Relaxed crystal structures

InUNS2 (P4/nmm), relaxed in r2SCAN:
{"group": "P4/nmm", "origin": 2, "cell": {"a": 3.835, "c": 13.145}, "sites": [["In", "2c", 0.25, 0.25, 0.3875], ["U", "2c", 0.25, 0.25, 0.908], ["N", "2a", 0.75, 0.25, 0], ["S", "2c", 0.25, 0.25, 0.1964], ["S", "2c", 0.25, 0.25, 0.597]]}

USbS (P4/nmm), relaxed in r2SCAN:
{"group": "P4/nmm", "origin": 2, "cell": {"a": 4.13, "c": 8.695}, "sites": [["U", "2c", 0.25, 0.25, 0.3016], ["Sb", "2a", 0.75, 0.25, 0], ["S", "2c", 0.25, 0.25, 0.6278]]}

UGeTe (P4/nmm), relaxed in r2SCAN:
{"group": "P4/nmm", "origin": 2, "cell": {"a": 4.115, "c": 9.168}, "sites": [["U", "2c", 0.25, 0.25, 0.251], ["Ge", "2a", 0.75, 0.25, 0], ["Te", "2c", 0.25, 0.25, 0.6264]]}

URh2Ge2 (P4/nmm), no spin, relaxed in r2SCAN:
{"group": "P4/nmm", "origin": 2, "cell": {"a": 4.178, "c": 9.871}, "sites": [["U", "2c", 0.25, 0.25, 0.7445], ["Rh", "2a", 0.75, 0.25, 0], ["Rh", "2c", 0.25, 0.25, 0.3716], ["Ge", "2b", 0.75, 0.25, 0.5], ["Ge", "2c", 0.25, 0.25, 0.133]]}

LaUSb2S2 (P4/nmm), relaxed in r2SCAN:
{"group": "P4/nmm", "origin": 2, "cell": {"a": 4.162, "c": 17.808}, "sites": [["U", "2c", 0.25, 0.25, 0.9036], ["S", "2c", 0.25, 0.25, 0.0623], ["Sb", "4f", 0.75, 0.25, 0.2448], ["La", "2c", 0.25, 0.25, 0.4008], ["S", "2c", 0.25, 0.25, 0.5655]]}

ThUSb2S2 (P4/nmm), relaxed in r2SCAN:
{"group": "P4/nmm", "origin": 2, "cell": {"a": 4.168, "c": 17.325}, "sites": [["U", "2c", 0.25, 0.25, 0.9013], ["S", "2c", 0.25, 0.25, 0.0647], ["Sb", "4f", 0.75, 0.25, 0.2502], ["Th", "2c", 0.25, 0.25, 0.3982], ["S", "2c", 0.25, 0.25, 0.5645]]}

LaU2Sb3S3 (P4/nmm), relaxed in r2SCAN:
{"group": "P4/nmm", "origin": 2, "cell": {"a": 4.152, "c": 26.47}, "sites": [["La", "2c", 0.25, 0.25, 0.933], ["S", "2c", 0.25, 0.25, 0.044], ["Sb", "4f", 0.75, 0.25, 0.1718], ["U", "2c", 0.25, 0.25, 0.2709], ["S", "2c", 0.25, 0.25, 0.378], ["U", "2c", 0.25, 0.25, 0.599], ["S", "2c", 0.25, 0.25, 0.7057], ["Sb", "2b", 0.75, 0.25, 0.5]]}
